Relaxed structures: Im-3m Ta(110) on I4/mmm La2BiO2(103)

10 cells of Ta(110) on 2 of La2BiO2(103), with [1-1-2] along [010]; the film is strained by +3.2% and −4.4% in the plane and +0.5% along its normal. The learned potential PET-MAD placed the film on the substrate, for up to three pairs of terminations. DFT then relaxed up to 6 Å on each side of the interface, with the rest of the substrate held and the rest of the film rigid, and the same atoms of each slab alone.

The interface (Bi8La16O16Ta50), relaxed in r2SCAN+rVV10:
90
Lattice="-8.1156 0 0 -2.0289 -9.325 0 0 0 35.84" pbc="T T F"
O -6.091 -5.553 6.895
O -2.033 -5.553 6.895
La -8.122 -4.614 7.55
La -4.064 -4.614 7.55
La -6.093 -7.72 7.772
La -2.036 -7.72 7.772
Bi -6.095 -1.653 7.969
Bi -2.037 -1.653 7.969
O -8.12 -6.809 8.43
O -4.062 -6.809 8.43
O -6.089 -7.931 10.044
O -2.031 -7.931 10.044
Bi -6.093 -3.839 10.533
Bi -2.035 -3.839 10.533
La -8.12 -0.884 10.81
La -4.062 -0.884 10.81
La -8.121 -7.027 10.87
La -4.063 -7.027 10.87
O -8.118 -9.249 11.582
O -4.06 -9.249 11.582
O -8.112 -1.313 13.124
O -4.063 -1.318 13.117
Bi -2.013 -6.617 13.746
La -8.109 -3.649 13.696
La -4.052 -3.641 13.697
Bi -6.113 -6.697 13.769
La -6.086 -0.391 13.907
La -2.03 -0.391 13.887
O -2.022 -2.694 14.523
O -6.088 -2.717 14.558
O -8.128 -4.194 16.028
O -4.008 -4.24 16.028
La -4.156 -6.516 16.45
La -8.06 -6.478 16.56
La -6.076 -3.279 16.833
La -2.02 -3.249 16.798
Bi -2.112 -9.171 17.229
Bi -4.159 -0.417 17.179
O -6.072 -5.659 17.47
O -1.628 -5.243 18.395
Ta -5.974 -5.792 19.462
Ta -6.319 -0.215 19.567
Ta -5.787 -8.541 19.743
Ta -3.237 -7.719 19.727
Ta -0.853 -1.222 19.736
Ta -8.714 -6.748 19.785
Ta -3.279 -4.918 19.774
Ta -8.74 -3.932 19.839
Ta -3.521 -2.078 19.751
Ta -6.141 -3.027 19.986
Ta -9.833 -8.643 21.99
Ta -7.212 -7.684 22.044
Ta -4.584 -6.777 22.045
Ta -7.383 -4.905 22.049
Ta -4.955 -1.148 22.014
Ta -1.937 -5.852 22.064
Ta -4.725 -3.993 22.091
Ta -2.117 -3.043 22.064
Ta -7.611 -2.087 22.101
Ta -2.33 -0.244 22.057
Ta -5.78 -8.645 24.392
Ta -3.142 -7.713 24.392
Ta -8.62 -6.78 24.392
Ta -5.983 -5.848 24.392
Ta -3.345 -4.915 24.392
Ta -8.823 -3.983 24.392
Ta -6.186 -3.05 24.392
Ta -3.548 -2.118 24.392
Ta -0.91 -1.185 24.392
Ta -6.388 -0.253 24.392
Ta -9.836 -8.642 26.758
Ta -7.199 -7.71 26.758
Ta -4.561 -6.777 26.758
Ta -1.924 -5.845 26.758
Ta -7.402 -4.912 26.758
Ta -4.764 -3.98 26.758
Ta -2.126 -3.047 26.758
Ta -7.604 -2.115 26.758
Ta -4.967 -1.182 26.758
Ta -2.329 -0.25 26.758
Ta -5.778 -8.639 28.968
Ta -3.14 -7.706 28.968
Ta -8.618 -6.774 28.968
Ta -5.981 -5.841 28.968
Ta -3.343 -4.909 28.968
Ta -8.821 -3.976 28.968
Ta -6.184 -3.044 28.968
Ta -3.546 -2.111 28.968
Ta -0.908 -1.179 28.968
Ta -6.387 -0.246 28.968

The strained slab of Im-3m Ta(110) alone (Ta50), relaxed in r2SCAN+rVV10:
50
Lattice="-8.1156 0 0 -2.0289 -9.325 0 0 0 22.4" pbc="T T F"
Ta -5.753 -8.604 6.622
Ta -3.115 -7.672 6.622
Ta -8.593 -6.739 6.622
Ta -5.956 -5.806 6.622
Ta -3.318 -4.874 6.622
Ta -8.796 -3.941 6.622
Ta -6.159 -3.009 6.622
Ta -3.521 -2.076 6.622
Ta -0.884 -1.144 6.622
Ta -6.361 -0.211 6.622
Ta -9.811 -8.605 8.862
Ta -7.173 -7.673 8.862
Ta -4.536 -6.74 8.862
Ta -1.898 -5.807 8.862
Ta -7.376 -4.875 8.862
Ta -4.739 -3.942 8.862
Ta -2.101 -3.01 8.862
Ta -7.579 -2.077 8.862
Ta -4.942 -1.145 8.862
Ta -2.304 -0.212 8.862
Ta -5.754 -8.606 11.2
Ta -3.116 -7.673 11.2
Ta -8.594 -6.741 11.2
Ta -5.957 -5.809 11.2
Ta -3.319 -4.876 11.2
Ta -8.797 -3.943 11.2
Ta -6.159 -3.011 11.2
Ta -3.522 -2.078 11.2
Ta -0.884 -1.146 11.2
Ta -6.362 -0.213 11.2
Ta -9.81 -8.603 13.567
Ta -7.173 -7.67 13.567
Ta -4.535 -6.738 13.567
Ta -1.897 -5.805 13.567
Ta -7.375 -4.873 13.567
Ta -4.738 -3.94 13.567
Ta -2.1 -3.008 13.567
Ta -7.578 -2.075 13.567
Ta -4.941 -1.143 13.567
Ta -2.303 -0.21 13.567
Ta -5.752 -8.599 15.777
Ta -3.114 -7.667 15.777
Ta -8.592 -6.734 15.777
Ta -5.955 -5.802 15.777
Ta -3.317 -4.869 15.777
Ta -8.795 -3.937 15.777
Ta -6.157 -3.004 15.777
Ta -3.52 -2.072 15.777
Ta -0.882 -1.139 15.777
Ta -6.36 -0.207 15.777
